Relaxed structures from a DFT study of interstitial H near the interface of amorphous Al2O3 on amorphous InGaZn4O7

They can include metastable forms and reference structures, such as a clean host or a free molecule. Learned potentials proposed many of the starting structures, and made any amorphous part.

A periodic cell (Al52Ga11HIn11O155Zn44, net moment 1 μB), relaxed in r2SCAN:
274
Lattice="11 0 0 0 11 0 0 0 25.5228" pbc="T T T"
Al 3.61 1.358 0.014
Zn 3.515 4.382 0.056
O 5.474 3.896 0.162
O 8.547 7.737 0.164
Zn 0.552 1.347 0.258
Al 10.67 4.569 0.343
Zn 5.071 8.628 0.402
Ga 6.623 0.489 0.52
Zn 2.186 7.021 0.454
Zn 10.488 7.888 0.48
O 6.986 9.717 0.574
In 7.543 5.793 0.707
O 3.187 8.87 0.788
Zn 8.593 2.294 1.448
O 2.966 5.598 1.425
O 5.985 7.188 1.422
O 3.914 1.879 1.67
O 10.399 1.546 1.835
O 6.839 1.361 2.118
O 7.721 3.968 2.072
O 10.842 4.458 2.127
O 0.868 7.591 2.086
In 7.733 8.44 2.135
In 5.662 3.19 2.297
Zn 4.442 6.503 2.397
O 8.658 6.572 2.542
Zn 1.341 5.665 2.611
Zn 2.355 8.912 2.67
Zn 10.721 10.888 2.828
O 9.535 9.344 2.965
O 1.668 10.698 2.957
Ga 3.037 0.961 3.05
Zn 0.32 2.768 3.182
O 4.849 4.872 3.344
In 8.927 4.806 3.649
Zn 10.502 7.687 3.555
O 3.787 7.907 3.621
O 6.947 9.58 3.663
O 2.153 2.439 3.801
O 4.401 10.977 3.791
Zn 6.319 0.609 3.851
O 5.456 2.49 4.41
O 1.938 5.468 4.467
Zn 5.239 8.976 4.45
Ga 8.649 10.011 4.622
O 10.183 3.355 4.713
In 3.407 3.842 4.72
O 10.286 0.159 4.804
Zn 5.732 5.769 4.845
O 0.946 8.396 4.839
O 9.948 6.323 5.029
Zn 2.611 7.29 5.094
O 7.557 5.024 5.283
Zn 1.003 10.333 5.313
O 7.669 0.443 5.355
O 6.362 7.407 5.571
Zn 4.336 0.612 5.657
In 0.362 4.82 5.778
O 8.929 8.658 5.845
Zn 9.446 1.6 5.902
Ga 8.138 6.87 5.92
O 4.667 4.675 6.117
O 2.488 0.294 6.154
In 6.465 3.259 6.189
O 5.025 9.79 6.217
In 10.78 7.962 6.608
O 1.879 3.599 6.667
O 3.298 7.725 6.839
Zn 6.643 10.812 6.91
Zn 1.551 1.677 7.015
O 5.431 1.479 7.057
O 8.222 2.481 7.146
Zn 5.392 8.159 7.241
Zn 2.947 9.64 7.339
O 0.604 6.188 7.447
O 0.832 9.549 7.404
O 10.741 1.499 7.59
O 8.742 6.869 7.745
Zn 4.706 5.134 7.995
O 6.27 4.044 8.236
Zn 2.378 6.819 8.238
O 6.768 9.617 8.42
Zn 9.73 2.887 8.526
Ga 2.008 3.855 8.53
Zn 4.26 1.204 8.572
O 5.621 6.772 8.55
Zn 0.089 10.851 8.62
Zn 7.018 2.34 8.778
Zn 7.328 5.631 8.843
O 2.604 2.146 8.928
Zn 10.273 5.733 8.941
O 3.887 10.319 8.93
In 8.366 8.509 9.13
O 3.147 5.138 9.16
O 0.431 4.018 9.43
O 8.822 4.481 9.354
O 9.555 10.136 9.686
O 5.712 1.402 9.942
O 2.397 7.732 9.88
O 8.593 2.045 10.071
Zn 5.721 10.238 10.065
O 10.466 7.149 10.263
O 1.188 10.976 10.255
O 7.553 7.095 10.436
Zn 5.55 7.297 10.402
In 2.871 9.626 10.676
Ga 8.593 0.371 10.806
In 2.16 1.712 10.985
Ga 8.453 3.688 11.094
Ga 1.105 7.268 11.067
Zn 3.494 5.126 11.201
O 4.787 8.858 11.26
O 7.206 10.36 11.339
Ga 5.44 2.48 11.386
O 6.634 3.905 11.367
Zn 0.433 4.41 11.375
Zn 10.814 9.98 11.387
O 3.748 3.211 11.619
Zn 9.011 6.954 11.722
O 3.483 0.327 11.832
O 9.629 4.949 11.848
O 4.957 6.148 11.953
O 1.726 5.778 12.073
O 1.21 8.817 12.062
O 9.796 0.406 12.192
O 0.743 2.671 12.182
O 9.41 8.628 12.686
Zn 6.493 5.316 12.762
O 8.481 2.648 12.885
Zn 4.739 7.85 12.971
Zn 7.754 9.573 13.005
O 5.653 1.617 13.13
Ga 10.198 1.968 13.12
Al 4.128 0.548 13.426
O 8.012 6.218 13.635
Zn 0.037 8.597 13.695
Zn 9.682 5.284 13.786
O 3.027 7.533 13.899
Zn 4.286 3.297 13.956
Al 2.018 6.078 14.008
Ga 7.116 2.434 14.086
O 6.334 8.301 14.121
Zn 1.576 2.696 14.153
O 3.207 1.678 14.318
O 6.174 4.073 14.33
O 2.713 4.442 14.269
O 0.25 6.675 14.259
O 4.233 9.992 14.336
O 0.2 1.268 14.447
O 10.546 3.748 14.409
O 7.215 10.612 14.603
Al 2.872 8.93 14.943
O 1.253 9.638 14.867
Al 7.574 7.304 14.974
Al 5.79 9.744 15.243
Al 0.382 0.016 15.578
O 7.807 1.885 15.738
Al 8.144 0.178 15.947
O 9.026 7.818 15.876
Al 5.889 4.752 16.049
O 4.36 5.691 16.047
O 9.728 10.42 15.956
Al 10.751 3.765 16.122
O 1.86 6.032 16.059
Al 0.213 6.707 16.069
O 4.573 3.252 16.153
Al 2.981 4.417 16.167
O 1.487 3.267 16.296
O 6.866 6.343 16.266
O 5.306 0.151 16.556
O 10.119 5.421 16.621
O 3.193 8.429 16.599
O 6.341 8.89 16.704
O 7.395 4.133 16.993
Al 9.728 8.969 16.97
O 0.889 0.556 17.102
Al 4.806 1.777 17.073
O 0.327 8.195 17.082
O 9.856 2.832 17.258
Al 3.459 6.496 17.395
Al 7.938 2.5 17.491
Al 8.495 5.421 17.486
Al 1.602 2.023 17.571
O 7.74 0.023 17.701
Al 6.4 7.465 17.806
Al 1.92 8.683 17.81
O 3.275 1.552 17.967
O 3.054 4.71 17.986
Al 6.079 10.251 17.968
O 6.151 2.301 18.166
O 4.977 6.6 18.448
O 7.757 6.608 18.595
O 2.361 7.207 18.627
O 9.479 9.443 18.67
O 2.219 10.044 18.846
O 1.091 2.993 18.982
O 8.714 1.919 19.103
Al 10.14 3.047 19.098
O 9.234 4.633 19.077
O 6.022 8.832 19.088
Al 8.92 0.149 19.228
O 5.094 0.124 19.344
Al 3.34 0.341 19.262
H 0.271 5.496 19.354
Al 2.595 4.109 19.563
Al 5.798 3.057 19.691
O 6.446 4.674 20.015
O 4.008 3.056 20.139
O 0.94 5.417 20.053
Al 8.179 5.639 20.139
Al 5.161 5.898 20.052
Al 9.999 8.527 20.069
O 10.66 0.296 20.239
O 0.73 8.46 20.177
Al 2.066 7.114 20.355
Al 1.159 10.2 20.421
O 9.391 6.983 20.456
O 3.494 5.554 20.574
Al 5.077 8.618 20.564
O 7.77 10.787 20.556
O 2.45 0.43 20.795
Al 6.125 0.306 20.875
O 10.445 3.037 20.935
O 3.34 8.336 20.984
O 6.005 2.047 21.132
O 5.842 7.106 21.171
Al 0.433 4.372 21.455
O 9.513 9.19 21.642
Al 10.724 1.439 21.675
O 5.325 9.941 21.67
Al 4.407 2.572 21.853
O 2.077 3.86 21.893
O 8.343 5.562 21.997
O 1.819 6.658 22.109
Al 9.034 7.308 22.182
Al 8.402 10.477 22.242
O 0.911 10.133 22.372
O 9.229 1.123 22.539
Al 3.244 5.319 22.475
Al 2.35 0.335 22.596
O 4.004 1.114 22.742
O 4.694 4.07 22.779
Al 3 8.057 22.778
O 1.087 1.676 22.873
O 6.835 0.308 22.991
O 10.705 4.841 22.976
O 7.622 7.944 22.983
O 4.21 6.782 23.128
Al 5.978 7.189 23.077
O 10.441 7.504 23.263
O 7.507 3.372 23.392
Al 8.865 4.618 23.368
Al 10.611 9.316 23.402
Al 5.075 10.526 23.396
O 3.252 9.827 23.466
Al 7.887 1.657 23.564
Al 1.633 3.267 23.743
Al 0.815 6.367 23.67
O 8.955 9.936 23.904
Al 5.998 4.213 24.013
O 2.239 5.057 24.025
O 5.734 8.829 24.098
O 6.563 5.856 24.179
O 1.956 7.839 24.233
Al 7.69 8.871 24.563
O 3.047 2.742 24.679
Al 2.111 9.569 25.012
O 5.033 0.397 25.074
O 0.407 3.16 25.092
O 9.048 4.718 25.14
O 0.296 9.505 25.099
O 7.993 1.471 25.284
O 2.153 0.348 25.386
O 0.329 6.139 25.42

A periodic cell (Al52Ga11HIn11O155Zn44, charge -1), relaxed in r2SCAN:
274
Lattice="11 0 0 0 11 0 0 0 25.5228" pbc="T T T"
Al 3.631 1.339 0.064
Zn 3.587 4.388 0.081
Zn 0.567 1.331 0.249
O 5.541 3.907 0.165
O 8.56 7.729 0.165
Al 10.681 4.568 0.35
Zn 2.208 6.979 0.428
Zn 5.081 8.613 0.41
Ga 6.641 0.478 0.531
Zn 10.501 7.883 0.483
O 6.999 9.706 0.598
In 7.553 5.77 0.691
O 3.197 8.839 0.796
O 2.989 5.591 1.448
O 5.999 7.175 1.423
Zn 8.619 2.276 1.455
O 3.966 1.858 1.709
O 10.418 1.522 1.832
O 6.873 1.342 2.13
O 7.742 3.946 2.067
O 10.853 4.453 2.132
O 0.879 7.579 2.072
In 7.748 8.414 2.15
In 5.692 3.168 2.319
Zn 4.469 6.484 2.413
O 8.665 6.542 2.524
Zn 1.357 5.655 2.619
Zn 2.369 8.877 2.676
Zn 10.731 10.873 2.831
O 9.555 9.317 2.985
O 1.689 10.668 3.017
Ga 3.064 0.938 3.076
Zn 0.334 2.76 3.181
O 4.874 4.845 3.357
Zn 10.531 7.662 3.548
In 8.938 4.789 3.646
O 3.808 7.882 3.636
O 6.979 9.547 3.693
Zn 6.369 0.564 3.845
O 2.165 2.421 3.8
O 4.443 10.935 3.775
O 5.452 2.44 4.448
O 1.929 5.46 4.483
Zn 5.24 8.98 4.451
O 10.187 3.336 4.71
In 3.401 3.844 4.732
Ga 8.69 9.983 4.654
O 10.316 0.137 4.812
O 0.993 8.388 4.815
Zn 5.753 5.766 4.852
O 9.943 6.339 5.029
Zn 2.64 7.257 5.112
Zn 1.092 10.351 5.235
O 7.57 5.003 5.285
O 7.701 0.423 5.365
Zn 4.411 0.677 5.623
O 6.393 7.4 5.583
In 0.341 4.823 5.812
Zn 9.465 1.614 5.873
Ga 8.168 6.852 5.938
O 8.948 8.662 5.928
O 2.555 0.344 6.107
O 4.686 4.671 6.119
In 6.484 3.259 6.195
O 5.013 9.787 6.227
In 10.845 8.002 6.586
O 1.912 3.627 6.672
Zn 1.576 1.705 6.95
O 3.325 7.696 6.862
Zn 6.668 10.774 6.905
O 5.496 1.455 7.096
O 8.241 2.479 7.152
Zn 5.424 8.125 7.236
Zn 3.038 9.66 7.253
O 0.933 9.575 7.362
O 0.573 6.226 7.499
O 10.774 1.531 7.558
O 8.68 6.783 7.779
Zn 4.685 5.115 7.996
O 6.241 4.003 8.259
Zn 2.362 6.844 8.266
O 6.787 9.558 8.401
Zn 9.736 2.907 8.497
Ga 2.006 3.867 8.535
Zn 0.116 10.865 8.515
Zn 4.263 1.209 8.56
O 5.607 6.742 8.57
Zn 7.01 2.292 8.759
Zn 7.3 5.584 8.842
O 2.631 2.168 8.94
O 3.912 10.31 8.911
Zn 10.228 5.75 8.971
In 8.376 8.439 9.134
O 3.132 5.162 9.185
O 0.424 4.03 9.431
O 8.803 4.453 9.384
O 9.594 10.105 9.611
O 2.238 7.758 9.918
O 5.719 1.35 9.955
Zn 5.7 10.18 10.004
O 8.628 1.996 10.066
O 1.231 10.991 10.176
O 10.304 7.149 10.392
Zn 5.535 7.257 10.419
O 7.513 7.09 10.491
In 2.877 9.61 10.62
Ga 8.578 0.296 10.699
In 2.181 1.72 10.981
Ga 8.449 3.628 11.095
Ga 0.987 7.244 11.125
Zn 3.451 5.113 11.207
O 4.748 8.823 11.246
Zn 10.904 10.055 11.226
O 7.219 10.258 11.243
Ga 5.429 2.423 11.395
O 6.632 3.83 11.365
Zn 0.418 4.338 11.379
O 3.746 3.191 11.63
O 3.434 0.274 11.834
Zn 8.872 6.89 11.844
O 9.628 4.856 11.868
O 4.917 6.12 11.974
O 0.644 2.552 12.146
O 1.67 5.755 12.084
O 0.973 8.787 12.127
O 9.675 0.165 12.208
Zn 6.418 5.218 12.748
O 8.468 2.53 12.906
Ga 10.142 1.767 13.048
Zn 4.724 7.837 12.984
Zn 7.674 9.748 13
O 5.608 1.553 13.139
Al 4.052 0.534 13.433
O 8.97 8.356 13.423
O 7.97 6.04 13.595
Zn 10.872 8.581 13.742
Zn 9.683 5.171 13.787
Zn 4.236 3.266 13.939
O 2.984 7.546 13.87
Al 1.991 6.076 14.009
Ga 7.095 2.336 14.123
O 6.289 8.386 14.089
O 3.091 1.686 14.246
Zn 1.453 2.709 14.174
O 6.157 3.989 14.306
O 2.691 4.443 14.253
O 0.227 6.664 14.302
O 0.09 1.2 14.45
O 4.178 10.017 14.381
O 10.62 3.75 14.491
O 7.171 10.722 14.641
Al 7.737 7.454 14.68
Al 2.823 8.925 14.943
O 1.192 9.603 14.862
Al 5.759 9.782 15.258
Al 0.315 10.957 15.585
O 7.84 1.922 15.807
Al 8.112 0.199 16.033
Al 5.919 4.804 15.961
O 4.376 5.693 16.001
O 6.861 6.448 16.026
O 9.656 10.32 15.971
O 4.557 3.238 16.108
Al 3.006 4.399 16.141
O 1.896 6.032 16.059
Al 0.265 6.694 16.114
O 8.988 7.609 16.112
Al 10.78 3.8 16.207
O 1.51 3.25 16.306
O 5.325 0.199 16.578
O 3.181 8.429 16.593
O 10.154 5.434 16.681
O 6.351 8.956 16.718
O 7.491 4.302 16.909
Al 8.373 5.892 16.951
Al 9.722 8.917 17.045
O 0.861 0.527 17.081
Al 4.842 1.825 17.095
O 0.345 8.197 17.109
O 9.891 2.866 17.34
Al 3.468 6.484 17.367
Al 1.631 1.971 17.537
Al 8.001 2.679 17.501
O 7.729 0.031 17.773
Al 6.366 7.536 17.799
Al 1.945 8.672 17.85
O 3.299 1.529 17.941
O 3.093 4.713 17.941
Al 6.067 10.297 18.004
O 6.19 2.434 18.146
O 5.007 6.577 18.403
O 7.765 6.607 18.474
O 2.412 7.196 18.634
O 9.47 9.465 18.699
O 2.249 10.055 18.859
O 1.137 2.9 18.96
O 8.72 1.977 19.149
O 5.95 8.852 19.088
Al 10.265 2.944 19.18
Al 8.902 0.186 19.262
Al 3.354 0.374 19.283
H 10.255 5.248 19.347
O 5.117 0.195 19.365
O 9.483 4.646 19.366
Al 2.535 4.174 19.497
Al 5.776 3.094 19.707
O 6.493 4.708 19.992
Al 5.181 5.923 20.038
O 3.978 3.096 20.098
O 1.101 5.278 20.076
Al 8.146 5.683 20.084
Al 10.005 8.567 20.095
O 10.669 0.268 20.244
O 0.732 8.428 20.165
Al 2.033 6.964 20.346
O 9.272 7.067 20.417
Al 1.19 10.167 20.426
O 3.562 5.564 20.613
Al 5.036 8.635 20.588
O 7.757 10.804 20.586
O 2.448 0.438 20.811
Al 6.119 0.358 20.936
O 10.606 2.93 20.998
O 3.309 8.329 20.988
O 5.951 2.099 21.152
O 5.861 7.135 21.157
Al 0.589 4.308 21.456
O 9.532 9.209 21.675
O 5.301 9.966 21.678
Al 10.79 1.345 21.752
Al 4.288 2.634 21.848
O 2.22 3.747 22.039
O 8.379 5.569 21.988
O 1.845 6.627 22.14
Al 9.021 7.301 22.178
Al 8.395 10.471 22.265
O 0.905 10.141 22.361
Al 3.296 5.322 22.518
Al 2.373 0.324 22.614
O 9.249 1.098 22.562
O 4.002 1.135 22.751
O 4.737 4.092 22.795
Al 2.986 8.051 22.77
O 6.829 0.333 22.979
O 1.114 1.619 22.987
O 10.781 4.813 22.951
O 7.625 7.966 22.98
O 4.228 6.814 23.142
Al 5.988 7.207 23.079
O 10.445 7.487 23.244
Al 8.943 4.601 23.328
O 7.559 3.378 23.373
Al 10.606 9.305 23.401
Al 5.07 10.54 23.411
O 3.247 9.836 23.481
Al 7.905 1.664 23.567
Al 0.823 6.347 23.666
Al 1.687 3.255 23.807
O 8.95 9.935 23.927
Al 6.051 4.217 24.002
O 2.289 5.074 24.084
O 5.747 8.849 24.107
O 6.571 5.875 24.175
O 1.95 7.848 24.234
Al 7.694 8.864 24.582
O 3.087 2.735 24.751
Al 2.117 9.558 25.034
O 5.048 0.39 25.088
O 0.433 3.16 25.122
O 9.076 4.718 25.11
O 0.298 9.512 25.092
O 7.994 1.471 25.285
O 0.334 6.137 25.415
O 2.182 0.322 25.474

A periodic cell (Al52Ga11HIn11O155Zn44, charge +1), relaxed in r2SCAN:
274
Lattice="11 0 0 0 11 0 0 0 25.5228" pbc="T T T"
Al 3.647 1.369 0.02
Zn 3.582 4.38 0.017
Zn 0.63 1.388 0.199
O 5.577 3.941 0.178
O 8.598 7.724 0.184
Al 10.762 4.575 0.38
Zn 2.285 6.978 0.408
Zn 10.557 7.882 0.437
Zn 5.128 8.651 0.386
Ga 6.675 0.488 0.521
O 7.033 9.714 0.595
In 7.594 5.792 0.696
O 3.255 8.854 0.814
Zn 8.655 2.309 1.43
O 3.03 5.581 1.436
O 6.05 7.182 1.423
O 3.977 1.891 1.687
O 10.463 1.567 1.837
O 6.9 1.365 2.127
O 7.786 3.976 2.097
O 0.915 7.592 2.087
In 7.781 8.443 2.133
O 10.902 4.477 2.169
In 5.721 3.188 2.276
Zn 4.499 6.504 2.373
Zn 1.407 5.694 2.599
O 8.744 6.601 2.597
Zn 2.395 8.896 2.646
Zn 10.737 10.9 2.795
Ga 3.079 0.953 3.029
O 9.568 9.359 2.978
O 1.697 10.682 3.044
Zn 0.365 2.777 3.184
O 4.911 4.871 3.335
Zn 10.513 7.664 3.507
O 3.827 7.884 3.627
In 8.973 4.814 3.664
O 6.982 9.557 3.68
Zn 6.356 0.589 3.831
O 2.195 2.428 3.808
O 4.439 10.966 3.78
O 5.468 2.483 4.413
Zn 5.266 8.967 4.439
O 1.973 5.458 4.469
Ga 8.686 10 4.63
O 10.229 3.369 4.731
In 3.457 3.846 4.662
O 10.309 0.164 4.803
Zn 5.764 5.767 4.843
O 0.976 8.377 4.812
O 9.979 6.317 5.074
Zn 2.648 7.282 5.087
Zn 1.079 10.341 5.184
O 7.585 5.014 5.292
O 7.686 0.425 5.36
Zn 4.36 0.614 5.634
O 6.386 7.394 5.591
In 0.395 4.843 5.782
Zn 9.452 1.592 5.897
Ga 8.158 6.855 5.948
O 8.95 8.646 5.868
O 2.504 0.312 6.129
O 4.668 4.67 6.099
In 6.466 3.249 6.184
O 4.996 9.764 6.209
In 10.821 7.971 6.565
O 1.859 3.619 6.681
O 3.288 7.688 6.856
Zn 6.638 10.775 6.885
Zn 1.559 1.69 6.975
O 5.441 1.453 7.059
O 8.219 2.474 7.143
Zn 5.399 8.132 7.24
Zn 2.968 9.632 7.274
O 0.879 9.527 7.381
O 0.557 6.196 7.485
O 10.746 1.526 7.566
O 8.697 6.829 7.782
Zn 4.667 5.115 7.98
O 6.228 4.011 8.227
Zn 2.342 6.833 8.266
O 6.755 9.557 8.374
Zn 9.714 2.886 8.523
Ga 1.981 3.857 8.54
Zn 0.091 10.849 8.508
Zn 4.241 1.197 8.558
O 5.588 6.74 8.556
Zn 6.988 2.317 8.769
O 2.584 2.141 8.897
Zn 7.282 5.589 8.852
O 3.87 10.298 8.897
Zn 10.203 5.75 8.986
O 3.111 5.154 9.156
In 8.322 8.455 9.17
O 0.396 4.033 9.423
O 8.779 4.441 9.367
O 9.565 10.102 9.583
O 5.7 1.347 9.937
O 2.202 7.742 9.91
Zn 5.655 10.173 9.993
O 8.592 1.991 10.061
O 1.196 10.982 10.165
Zn 5.497 7.237 10.416
O 10.28 7.156 10.382
O 7.483 7.053 10.465
In 2.838 9.593 10.621
Ga 8.543 0.287 10.677
In 2.148 1.705 10.97
Ga 8.413 3.626 11.105
Ga 0.961 7.238 11.135
Zn 3.411 5.108 11.222
O 4.715 8.811 11.224
Zn 10.87 10.045 11.221
O 7.219 10.183 11.179
O 6.591 3.83 11.34
Ga 5.378 2.427 11.381
Zn 0.388 4.333 11.388
O 3.683 3.178 11.518
O 3.427 0.269 11.791
O 9.596 4.859 11.85
Zn 8.843 6.895 11.837
O 4.881 6.117 11.965
O 0.595 2.538 12.109
O 1.635 5.742 12.075
O 0.957 8.792 12.113
O 9.632 0.153 12.185
Zn 6.371 5.201 12.75
O 8.446 2.539 12.895
Ga 10.11 1.744 13.02
Zn 4.678 7.84 12.983
Zn 7.625 9.754 12.982
O 5.572 1.56 13.11
Al 4.016 0.533 13.404
O 8.944 8.36 13.369
O 7.934 6.044 13.559
Zn 10.844 8.595 13.744
Zn 9.647 5.183 13.773
O 2.949 7.547 13.875
Zn 4.214 3.242 14.04
O 6.261 8.418 14.044
Ga 7.067 2.321 14.116
Al 1.967 6.07 14.056
O 3.036 1.689 14.181
Zn 1.412 2.735 14.183
O 6.119 3.976 14.307
O 2.677 4.438 14.267
O 0.195 6.684 14.303
O 0.042 1.237 14.447
O 4.14 10.025 14.36
O 10.633 3.825 14.513
Al 7.694 7.471 14.631
O 7.134 10.753 14.609
O 1.157 9.634 14.836
Al 2.784 8.937 14.946
Al 5.718 9.81 15.243
Al 0.282 10.983 15.577
O 7.832 1.932 15.795
O 9.622 10.325 15.93
Al 8.08 0.205 16.016
Al 5.878 4.804 15.964
O 6.806 6.456 15.957
O 4.518 3.23 16.134
O 4.326 5.672 16.069
O 1.845 6.009 16.057
Al 0.24 6.716 16.117
O 8.95 7.621 16.061
Al 10.785 3.841 16.227
Al 2.957 4.389 16.209
O 1.488 3.236 16.327
O 5.314 0.216 16.562
O 3.135 8.454 16.592
O 6.297 8.951 16.686
O 10.135 5.472 16.756
Al 8.325 5.929 16.849
O 7.473 4.325 16.871
Al 9.691 8.932 17.015
O 0.801 0.555 17.081
Al 4.833 1.827 17.136
O 0.312 8.214 17.099
O 9.861 2.935 17.35
Al 7.977 2.703 17.48
Al 3.432 6.438 17.455
Al 1.62 1.965 17.57
O 7.703 0.005 17.75
Al 6.319 7.545 17.779
O 3.282 1.508 17.944
Al 1.917 8.686 17.859
O 2.978 4.71 18.025
Al 6.044 10.289 17.986
O 6.199 2.459 18.146
O 5 6.559 18.425
O 7.758 6.615 18.39
O 2.379 7.215 18.657
O 9.474 9.499 18.672
H 10.054 5.225 18.766
O 2.218 10.07 18.864
O 1.099 2.865 19.003
O 8.698 1.958 19.102
O 5.96 8.841 19.073
Al 8.87 0.182 19.237
Al 10.267 2.858 19.16
O 5.121 0.19 19.346
Al 3.354 0.363 19.29
O 9.559 4.701 19.424
Al 5.794 3.096 19.734
Al 2.461 4.161 19.668
O 6.537 4.732 20.001
Al 8.101 5.752 19.976
O 4.026 3.128 20.053
Al 5.171 5.905 20.059
Al 9.996 8.617 20.073
O 1.028 5.331 20.202
O 0.712 8.439 20.175
O 10.679 0.309 20.263
Al 2.024 6.973 20.378
O 9.14 7.166 20.378
Al 1.197 10.18 20.452
O 3.547 5.591 20.62
Al 5.074 8.633 20.594
O 7.77 10.808 20.592
O 2.473 0.442 20.818
Al 6.123 0.379 20.918
O 10.444 2.989 20.982
O 3.352 8.344 20.985
O 5.96 2.102 21.168
Al 10.689 4.718 21.19
O 5.913 7.115 21.153
Al 10.78 1.436 21.731
O 9.567 9.217 21.685
O 5.351 9.97 21.678
Al 4.187 2.707 21.873
O 8.846 5.426 21.874
O 2.542 3.617 22.038
O 1.9 6.689 22.165
Al 9.103 7.339 22.162
Al 8.429 10.496 22.267
O 0.972 10.103 22.377
Al 3.343 5.297 22.5
Al 2.397 0.342 22.61
O 9.277 1.101 22.583
O 4.033 1.135 22.771
O 4.869 4.14 22.79
Al 3.032 8.06 22.773
O 1.103 1.63 22.948
O 6.865 0.336 23.012
O 10.907 4.72 23.003
O 7.691 7.868 22.988
Al 6.024 7.191 23.083
O 4.279 6.815 23.156
O 10.511 7.469 23.234
O 7.649 3.401 23.402
Al 9.043 4.571 23.439
Al 10.659 9.309 23.395
Al 5.095 10.582 23.395
O 3.299 9.842 23.502
Al 7.934 1.672 23.567
Al 1.659 3.314 23.65
Al 0.906 6.325 23.657
O 8.98 9.907 23.921
Al 6.119 4.216 24.007
O 2.327 5.092 24.052
O 5.825 8.838 24.096
O 6.704 5.854 24.153
O 2.009 7.859 24.263
Al 7.728 8.843 24.566
O 3.042 2.745 24.72
Al 2.164 9.565 25.032
O 5.076 0.4 25.104
O 0.464 3.183 25.105
O 0.336 9.512 25.097
O 9.133 4.72 25.202
O 8.028 1.49 25.293
O 0.395 6.141 25.423
O 2.211 0.321 25.51
